Relaxed structures: Cu3Sn with Ni on 3 of 30 Cu sites and Zn on 2 of 10 Sn sites

The cell and atoms relaxed within their starting symmetry. The learned potential PET-MAD chose the sites of any additives.

The crystal (Cu27Ni3Sn8Zn2), relaxed in r2SCAN:
{"group": "Pm", "cell": {"a": 5.39, "b": 4.264, "c": 23.539, "beta": 96.49}, "sites": [["Cu", "1a", 0.0252, 0, 0.5639], ["Cu", "1a", 0.0368, 0, 0.0701], ["Cu", "1a", 0.1284, 0, 0.2575], ["Cu", "1a", 0.139, 0, 0.7699], ["Cu", "1a", 0.2154, 0, 0.4549], ["Cu", "1a", 0.2343, 0, 0.9785], ["Cu", "1a", 0.3223, 0, 0.6558], ["Cu", "1a", 0.3271, 0, 0.1632], ["Cu", "1a", 0.4243, 0, 0.3628], ["Cu", "1a", 0.4373, 0, 0.8645], ["Cu", "1a", 0.5412, 0, 0.5659], ["Cu", "1a", 0.6451, 0, 0.772], ["Cu", "1a", 0.7482, 0, 0.9783], ["Cu", "1a", 0.8382, 0, 0.1626], ["Cu", "1b", 0.0632, 0.5, 0.6281], ["Cu", "1b", 0.1777, 0.5, 0.8327], ["Cu", "1b", 0.2699, 0.5, 0.0421], ["Cu", "1b", 0.3559, 0.5, 0.2268], ["Cu", "1b", 0.5677, 0.5, 0.1345], ["Cu", "1b", 0.6573, 0.5, 0.3377], ["Cu", "1b", 0.6687, 0.5, 0.8343], ["Cu", "1b", 0.7698, 0.5, 0.5347], ["Cu", "1b", 0.7756, 0.5, 0.0425], ["Cu", "1b", 0.8705, 0.5, 0.2257], ["Cu", "1b", 0.8751, 0.5, 0.7401], ["Cu", "1b", 0.9596, 0.5, 0.4297], ["Cu", "1b", 0.9766, 0.5, 0.9506], ["Ni", "1a", 0.9219, 0, 0.3613], ["Ni", "1b", 0.4558, 0.5, 0.4305], ["Ni", "1b", 0.5685, 0.5, 0.6304], ["Sn", "1a", 0.6338, 0, 0.2629], ["Sn", "1a", 0.7186, 0, 0.4604], ["Sn", "1a", 0.8266, 0, 0.6672], ["Sn", "1a", 0.9444, 0, 0.8738], ["Sn", "1b", 0.1545, 0.5, 0.3315], ["Sn", "1b", 0.2744, 0.5, 0.5299], ["Sn", "1b", 0.3739, 0.5, 0.7289], ["Sn", "1b", 0.471, 0.5, 0.9385], ["Zn", "1a", 0.5363, 0, 0.0715], ["Zn", "1b", 0.0696, 0.5, 0.1338]]}
